Relaxed structures: P42/mnm RuO2(100) on Fm-3m BaF2(111)

5 cells of RuO2(100) on 4 of BaF2(111), with [010] along [10-1]; the film is strained by −2.6% and −3.0% in the plane and +3.7% along its normal. The learned potential PET-MAD placed the film on the substrate, for up to three pairs of terminations. DFT then relaxed up to 6 Å on each side of the interface, with the rest of the substrate held and the rest of the film rigid, and the same atoms of each slab alone.

The interface (24 Ba, 48 F, 60 O and 30 Ru atoms), relaxed in r2SCAN+rVV10:
162
Lattice="4.3524 0 0 0 15.0771 0 0 0 48" pbc="T T F"
F 2.177 3.768 6.777
F 0.001 7.537 6.777
F 2.177 11.306 6.777
F 0.001 15.075 6.777
Ba 2.173 1.251 7.602
Ba 4.349 5.02 7.602
Ba 2.173 8.79 7.602
Ba 4.349 12.559 7.602
F 4.352 2.509 8.509
F 2.175 6.278 8.509
F 4.352 10.048 8.509
F 2.175 13.817 8.509
F 2.177 1.258 10.246
F 0.001 5.028 10.246
F 2.177 8.797 10.246
F 0.001 12.566 10.246
Ba 4.348 2.512 11.155
Ba 2.172 6.282 11.155
Ba 4.348 10.051 11.155
Ba 2.172 13.82 11.155
F 0 0 12.056
F 2.176 3.769 12.056
F 0 7.539 12.056
F 2.176 11.308 12.056
F 0 2.513 13.833
F 2.176 6.282 13.833
F 0 10.051 13.833
F 2.176 13.821 13.833
Ba 0 0 14.722
Ba 2.176 3.769 14.722
Ba 0 7.539 14.722
Ba 2.176 11.308 14.722
F 2.176 1.256 15.61
F 0 5.026 15.61
F 2.176 8.795 15.61
F 0 12.564 15.61
F 0 0 17.387
F 2.176 3.769 17.387
F 0 7.539 17.387
F 2.176 11.308 17.387
Ba 2.176 1.256 18.276
Ba 0 5.026 18.276
Ba 2.176 8.795 18.276
Ba 0 12.564 18.276
F 0 2.513 19.164
F 2.176 6.282 19.164
F 0 10.051 19.164
F 2.176 13.821 19.164
F 2.176 1.256 20.941
F 0 5.026 20.941
F 2.176 8.795 20.941
F 0 12.564 20.941
Ba 4.329 10.054 21.823
Ba 2.177 13.804 21.817
Ba 0.006 2.515 21.851
Ba 2.204 6.302 21.858
F 2.129 11.314 22.743
F 0.003 15.04 22.707
F 2.186 3.801 22.754
F 0.053 7.552 22.787
F 4.215 10.063 24.417
F 0.012 2.385 24.489
F 2.295 6.555 24.54
F 2.187 13.742 24.526
Ba 2.218 3.865 25.421
Ba 0.023 14.971 25.374
Ba 0.142 7.585 25.471
Ba 2.018 11.26 25.476
F 0.097 5.063 25.877
F 0.302 12.881 26.824
F 0.301 9.928 26.973
F 0.636 1.336 27.252
O 2.512 8.553 27.505
O 2.841 14.705 27.648
O 2.852 2.732 27.695
O 2.686 5.759 27.826
O 2.638 11.567 27.888
Ru 3.534 1.163 28.638
Ru 3.447 10.01 28.614
Ru 3.495 13.135 28.607
Ru 3.433 4.225 28.735
Ru 3.366 7.335 28.709
O 0.052 11.596 29.444
O 0.102 14.663 29.426
O 0.067 2.692 29.518
O 0.027 5.741 29.517
O 0.13 8.654 29.563
O 2.251 1.133 30.019
O 2.262 13.176 30.041
O 2.215 4.167 30.123
O 2.261 10.129 30.105
O 2.234 7.155 30.195
Ru 1.345 11.659 30.918
Ru 1.354 14.692 30.913
Ru 1.348 2.618 30.96
Ru 1.315 5.66 30.989
Ru 1.366 8.676 31.032
O 0.439 1.109 31.82
O 0.431 4.136 31.848
O 0.443 13.174 31.789
O 0.444 7.164 31.892
O 0.448 10.186 31.866
O 2.619 2.619 32.402
O 2.612 5.635 32.417
O 2.629 8.668 32.44
O 2.616 11.688 32.377
O 2.617 14.69 32.376
Ru 3.501 1.116 33.282
Ru 3.498 4.13 33.294
Ru 3.498 7.148 33.307
Ru 3.503 10.181 33.296
Ru 3.504 13.187 33.269
O 0.02 2.629 34.199
O 0.02 5.644 34.199
O 0.02 8.66 34.199
O 0.02 11.675 34.199
O 0.02 14.691 34.199
O 2.193 1.125 34.685
O 2.193 4.141 34.685
O 2.193 7.156 34.685
O 2.193 10.172 34.685
O 2.193 13.187 34.685
Ru 1.345 2.623 35.603
Ru 1.345 5.638 35.603
Ru 1.345 8.654 35.603
Ru 1.345 11.669 35.603
Ru 1.345 14.685 35.603
O 0.469 1.115 36.485
O 0.469 4.13 36.485
O 0.469 7.146 36.485
O 0.469 10.161 36.485
O 0.469 13.177 36.485
O 2.646 2.625 37.039
O 2.646 5.641 37.039
O 2.646 8.656 37.039
O 2.646 11.672 37.039
O 2.646 14.687 37.039
Ru 3.536 1.118 37.929
Ru 3.536 4.133 37.929
Ru 3.536 7.149 37.929
Ru 3.536 10.164 37.929
Ru 3.536 13.179 37.929
O 0.085 2.625 38.803
O 0.085 5.641 38.803
O 0.085 8.656 38.803
O 0.085 11.672 38.803
O 0.085 14.687 38.803
O 2.278 1.116 39.402
O 2.278 4.132 39.402
O 2.278 7.147 39.402
O 2.278 10.163 39.402
O 2.278 13.178 39.402
Ru 1.286 2.622 40.249
Ru 1.286 5.637 40.249
Ru 1.286 8.653 40.249
Ru 1.286 11.668 40.249
Ru 1.286 14.684 40.249
O 0.689 1.113 41.202
O 0.689 4.129 41.202
O 0.689 7.144 41.202
O 0.689 10.16 41.202
O 0.689 13.175 41.202

The strained slab of P42/mnm RuO2(100) alone (60 O and 30 Ru atoms), relaxed in r2SCAN+rVV10:
90
Lattice="4.3524 0 0 0 15.0771 0 0 0 26.88" pbc="T T F"
O 2.903 2.643 6.707
O 2.904 5.661 6.707
O 2.899 8.676 6.705
O 2.895 11.691 6.707
O 2.898 14.706 6.705
Ru 3.453 1.134 7.691
Ru 3.455 4.152 7.693
Ru 3.454 7.17 7.691
Ru 3.453 10.184 7.692
Ru 3.453 13.198 7.692
O 0.105 2.645 8.522
O 0.105 5.659 8.523
O 0.106 8.676 8.521
O 0.103 11.691 8.522
O 0.106 14.706 8.521
O 2.259 1.135 9.138
O 2.258 4.152 9.137
O 2.259 7.17 9.137
O 2.259 10.184 9.136
O 2.259 13.197 9.136
Ru 1.354 2.644 10.011
Ru 1.354 5.661 10.011
Ru 1.354 8.677 10.013
Ru 1.355 11.691 10.013
Ru 1.354 14.705 10.013
O 0.445 1.136 10.886
O 0.446 4.152 10.885
O 0.445 7.168 10.886
O 0.445 10.184 10.887
O 0.445 13.198 10.887
O 2.619 2.645 11.455
O 2.619 5.66 11.455
O 2.618 8.675 11.456
O 2.618 11.691 11.457
O 2.618 14.707 11.456
Ru 3.502 1.137 12.339
Ru 3.502 4.153 12.339
Ru 3.502 7.168 12.339
Ru 3.502 10.184 12.34
Ru 3.501 13.199 12.34
O 0.022 2.644 13.247
O 0.022 5.66 13.247
O 0.022 8.675 13.247
O 0.022 11.691 13.247
O 0.022 14.706 13.247
O 2.196 1.141 13.732
O 2.196 4.156 13.732
O 2.196 7.172 13.732
O 2.196 10.187 13.732
O 2.196 13.203 13.732
Ru 1.348 2.639 14.651
Ru 1.348 5.654 14.651
Ru 1.348 8.669 14.651
Ru 1.348 11.685 14.651
Ru 1.348 14.7 14.651
O 0.472 1.131 15.533
O 0.472 4.146 15.533
O 0.472 7.161 15.533
O 0.472 10.177 15.533
O 0.472 13.192 15.533
O 2.649 2.641 16.087
O 2.649 5.656 16.087
O 2.649 8.672 16.087
O 2.649 11.687 16.087
O 2.649 14.702 16.087
Ru 3.539 1.133 16.977
Ru 3.539 4.149 16.977
Ru 3.539 7.164 16.977
Ru 3.539 10.18 16.977
Ru 3.539 13.195 16.977
O 0.088 2.641 17.851
O 0.088 5.656 17.851
O 0.088 8.672 17.851
O 0.088 11.687 17.851
O 0.088 14.703 17.851
O 2.28 1.132 18.449
O 2.28 4.147 18.449
O 2.28 7.163 18.449
O 2.28 10.178 18.449
O 2.28 13.194 18.449
Ru 1.289 2.637 19.297
Ru 1.289 5.653 19.297
Ru 1.289 8.668 19.297
Ru 1.289 11.684 19.297
Ru 1.289 14.699 19.297
O 0.692 1.129 20.25
O 0.692 4.144 20.25
O 0.692 7.16 20.25
O 0.692 10.175 20.25
O 0.692 13.191 20.25
